Relaxed point defects in CdO2 (Pa-3)

Each is one defect in a periodic cell, named by the atoms that it adds and removes. Nearby atoms may have rearranged, and its site needn't be the most stable one. Unless it was free, the lattice is the bulk crystal's, which may come from another functional.

One Cd vacancy (Cd31O64, charge +1, atomic moments summing to 0.9 μB), relaxed in r2SCAN:
95
Lattice="10.6263 0 0 0 10.6263 0 0 0 10.6263" pbc="T T T"
Cd 2.623 7.992 0.003
O 4.891 2.237 0.421
O 10.199 2.319 0.423
O 3.085 4.852 0.418
O 8.39 4.887 0.409
O 4.856 7.541 0.419
O 10.204 7.477 0.415
O 3.146 10.2 0.418
O 8.299 10.202 0.428
O 2.236 2.235 2.237
O 7.538 2.231 2.23
O 0.421 4.888 2.235
O 5.745 4.882 2.224
O 2.226 7.536 2.233
O 7.539 7.532 2.223
O 5.734 10.213 2.234
O 0.419 10.198 2.321
Cd 7.991 0.006 2.625
Cd 10.625 2.631 2.621
Cd 2.655 5.315 2.649
Cd 5.311 7.976 2.647
Cd 10.621 8 2.626
Cd 2.618 10.625 2.629
Cd 5.316 2.65 2.657
Cd 7.975 5.308 2.651
O 4.851 0.42 3.083
O 10.202 0.422 3.142
O 3.095 3.096 3.09
O 8.401 3.087 3.085
O 4.883 5.745 3.08
O 10.203 5.766 3.079
O 3.086 8.403 3.08
O 8.391 8.396 3.081
O 2.236 0.422 4.89
O 7.542 0.421 4.859
O 0.421 3.085 4.853
O 5.746 3.082 4.885
O 2.224 5.745 4.883
O 7.542 5.741 4.881
O 0.411 8.391 4.887
O 5.742 8.399 4.878
Cd 0.001 -0.001 5.31
Cd 5.312 -0.001 5.312
Cd 7.975 2.649 5.312
Cd 2.651 2.652 5.313
Cd 5.315 5.311 5.311
Cd 10.623 5.312 5.312
Cd 2.648 7.978 5.306
Cd 7.973 7.968 5.313
O 4.882 2.224 5.745
O 10.213 2.233 5.734
O 3.083 4.882 5.742
O 8.401 4.878 5.74
O 4.878 7.541 5.738
O 8.389 10.201 5.731
O 10.203 7.539 5.768
O 3.083 10.202 5.763
O 2.233 2.226 7.54
O 7.537 2.219 7.542
O 0.422 4.856 7.543
O 5.742 4.878 7.542
O 2.223 7.535 7.535
O 7.529 7.527 7.532
O 0.422 10.2 7.478
O 5.773 10.202 7.539
Cd 0.006 2.622 7.996
Cd 5.309 2.647 7.975
Cd 2.65 5.312 7.976
Cd 7.971 5.312 7.971
Cd 5.313 7.973 7.968
Cd 10.621 7.99 8.002
Cd 2.633 10.621 7.997
Cd 8.006 10.619 7.994
O 10.205 0.424 8.299
O 4.89 0.41 8.389
O 3.085 3.09 8.398
O 8.398 3.086 8.389
O 4.88 5.741 8.399
O 10.205 5.733 8.387
O 3.086 8.391 8.391
O 8.387 8.388 8.384
O 2.325 0.42 10.194
O 7.478 0.422 10.204
O 0.421 3.146 10.207
O 5.768 3.082 10.204
O 2.234 5.735 10.214
O 7.54 5.77 10.205
O 0.426 8.302 10.2
O 5.733 8.386 10.202
Cd 2.631 2.617 10.624
Cd 8.001 2.628 10.622
Cd 0 5.312 10.624
Cd 5.311 5.313 10.625
Cd 7.994 8.006 10.62
Cd 5.313 10.625 10.624
